Relaxed surfaces of Zr2TiC3 (P-3m1)

Miller indices refer to the conventional cell with roughly a = 3.3 Å, c = 7.9 Å. A slab's termination, or an adsorbate's site, needn't be the most stable one. Unless it was free, the lattice is the bulk crystal's, which may come from another functional.

A (10-12) slab (12 C, 4 Ti and 8 Zr atoms), relaxed in RPBE:
24
Lattice="3.2708 0 0 0 9.7793 0 0 0 22.0473" pbc="T T F"
C 0 3.252 7.489
Zr 1.635 1.562 7.567
Zr 1.635 4.939 7.629
C 0 6.593 7.639
C 0 9.641 7.552
Ti 1.635 8.093 7.772
C 1.635 1.607 9.831
Zr 0 3.28 9.867
C 1.635 4.948 9.899
Ti 0 6.483 9.915
C 1.635 8.038 9.866
Zr 0 9.718 9.881
Ti 1.635 4.871 12.132
C 0 6.406 12.148
Zr 1.635 1.636 12.166
C 0 3.316 12.182
Zr 1.635 8.074 12.181
C 0 9.747 12.216
Ti 0 3.261 14.275
C 1.635 4.761 14.409
Zr 0 6.415 14.418
Zr 0 0.013 14.481
C 1.635 1.713 14.495
C 1.635 8.102 14.558

A (10-12) slab with O added as an adsorbate (24 C, 1 O, 8 Ti and 16 Zr atoms), relaxed in RPBE with the first 24 atoms held:
49
Lattice="6.5415 0 0 0 9.7793 0 0 0 22.0473" pbc="T T F"
C 0 3.252 6.239
C 3.271 3.252 6.239
Zr 1.635 1.562 6.317
Zr 4.906 1.562 6.317
C 0 9.641 6.302
C 3.271 9.641 6.302
Zr 1.635 4.939 6.379
Zr 4.906 4.939 6.379
C 0 6.593 6.389
C 3.271 6.593 6.389
Ti 1.635 8.093 6.522
Ti 4.906 8.093 6.522
C 1.635 1.607 8.581
C 4.906 1.607 8.581
Zr 0 3.28 8.617
Zr 3.271 3.28 8.617
C 1.635 4.948 8.649
C 4.906 4.948 8.649
C 1.635 8.038 8.616
C 4.906 8.038 8.616
Zr 0 9.718 8.631
Zr 3.271 9.718 8.631
Ti 0 6.483 8.665
Ti 3.271 6.483 8.665
Zr 4.906 1.63 10.909
C 0.002 3.316 10.938
C 3.269 3.316 10.938
Ti 1.635 4.874 10.879
Ti 4.906 4.892 10.856
C 3.276 6.41 10.892
C 6.537 6.41 10.892
Zr 1.636 8.082 10.932
Zr 4.906 8.082 10.926
Zr 1.635 1.621 10.954
C 3.276 9.75 10.964
C 6.537 9.75 10.964
Ti 3.337 3.315 13
Ti 6.476 3.316 13
C 1.636 4.772 13.144
C 4.906 4.754 13.138
C 4.906 1.708 13.235
Zr 0.007 6.429 13.159
Zr 3.265 6.428 13.159
C 1.635 1.743 13.305
C 1.636 8.031 13.26
C 4.906 8.119 13.306
Zr 3.285 9.774 13.261
Zr 6.528 9.774 13.261
O 1.636 1.002 14.471

A (10-12) slab with O added as an adsorbate (24 C, 1 O, 8 Ti and 16 Zr atoms), relaxed in RPBE with the first 24 atoms held:
49
Lattice="6.5415 0 0 0 9.7793 0 0 0 22.0473" pbc="T T F"
C 0 3.252 6.239
C 3.271 3.252 6.239
Zr 1.635 1.562 6.317
Zr 4.906 1.562 6.317
C 0 9.641 6.302
C 3.271 9.641 6.302
Zr 1.635 4.939 6.379
Zr 4.906 4.939 6.379
C 0 6.593 6.389
C 3.271 6.593 6.389
Ti 1.635 8.093 6.522
Ti 4.906 8.093 6.522
C 1.635 1.607 8.581
C 4.906 1.607 8.581
Zr 0 3.28 8.617
Zr 3.271 3.28 8.617
C 1.635 4.948 8.649
C 4.906 4.948 8.649
C 1.635 8.038 8.616
C 4.906 8.038 8.616
Zr 0 9.718 8.631
Zr 3.271 9.718 8.631
Ti 0 6.483 8.665
Ti 3.271 6.483 8.665
Zr 4.906 1.636 10.907
Zr 1.635 1.653 10.9
C 0.006 3.316 10.922
C 3.265 3.316 10.922
Ti 1.635 4.88 10.877
Ti 4.906 4.876 10.89
C 0.005 6.411 10.898
C 3.265 6.411 10.898
Zr 1.635 8.074 10.934
Zr 4.906 8.054 10.95
C 3.276 9.748 10.982
C 6.537 9.748 10.982
Ti 3.281 3.276 13.009
Ti 6.531 3.276 13.009
C 4.906 4.687 13.084
C 1.635 4.777 13.145
Zr 0.034 0.077 13.22
Zr 3.237 0.077 13.22
C 1.635 1.702 13.242
C 4.906 1.717 13.232
Zr 0.012 6.406 13.203
Zr 3.259 6.406 13.203
C 1.635 8.088 13.298
C 4.906 8.143 13.396
O 4.906 7.254 14.482

A (10-12) slab with O added as an adsorbate (24 C, 1 O, 8 Ti and 16 Zr atoms), relaxed in RPBE with the first 24 atoms held:
49
Lattice="6.5415 0 0 0 9.7793 0 0 0 22.0473" pbc="T T F"
C 0 3.252 6.239
C 3.271 3.252 6.239
Zr 1.635 1.562 6.317
Zr 4.906 1.562 6.317
C 0 9.641 6.302
C 3.271 9.641 6.302
Zr 1.635 4.939 6.379
Zr 4.906 4.939 6.379
C 0 6.593 6.389
C 3.271 6.593 6.389
Ti 1.635 8.093 6.522
Ti 4.906 8.093 6.522
C 1.635 1.607 8.581
C 4.906 1.607 8.581
Zr 0 3.28 8.617
Zr 3.271 3.28 8.617
C 1.635 4.948 8.649
C 4.906 4.948 8.649
C 1.635 8.038 8.616
C 4.906 8.038 8.616
Zr 0 9.718 8.631
Zr 3.271 9.718 8.631
Ti 0 6.483 8.665
Ti 3.271 6.483 8.665
Zr 1.626 1.634 10.921
Zr 4.922 1.641 10.938
C 3.269 3.316 10.931
C 6.539 3.325 10.928
Ti 1.621 4.876 10.86
Ti 4.905 4.873 10.881
C 0 6.405 10.899
C 3.268 6.405 10.897
Zr 1.628 8.066 10.916
Zr 4.903 8.072 10.925
C 3.274 9.742 10.973
C 6.537 9.738 10.964
Ti 3.194 3.299 12.999
Ti 0.025 3.286 13.056
C 4.916 4.778 13.149
C 1.736 1.715 13.192
C 1.626 4.763 13.157
Zr 3.269 6.409 13.161
Zr 6.53 6.415 13.165
Zr 3.233 9.734 13.211
C 4.888 1.74 13.32
C 1.633 8.107 13.304
C 4.919 8.098 13.302
Zr 0.011 9.759 13.252
O 5.729 1.801 14.394
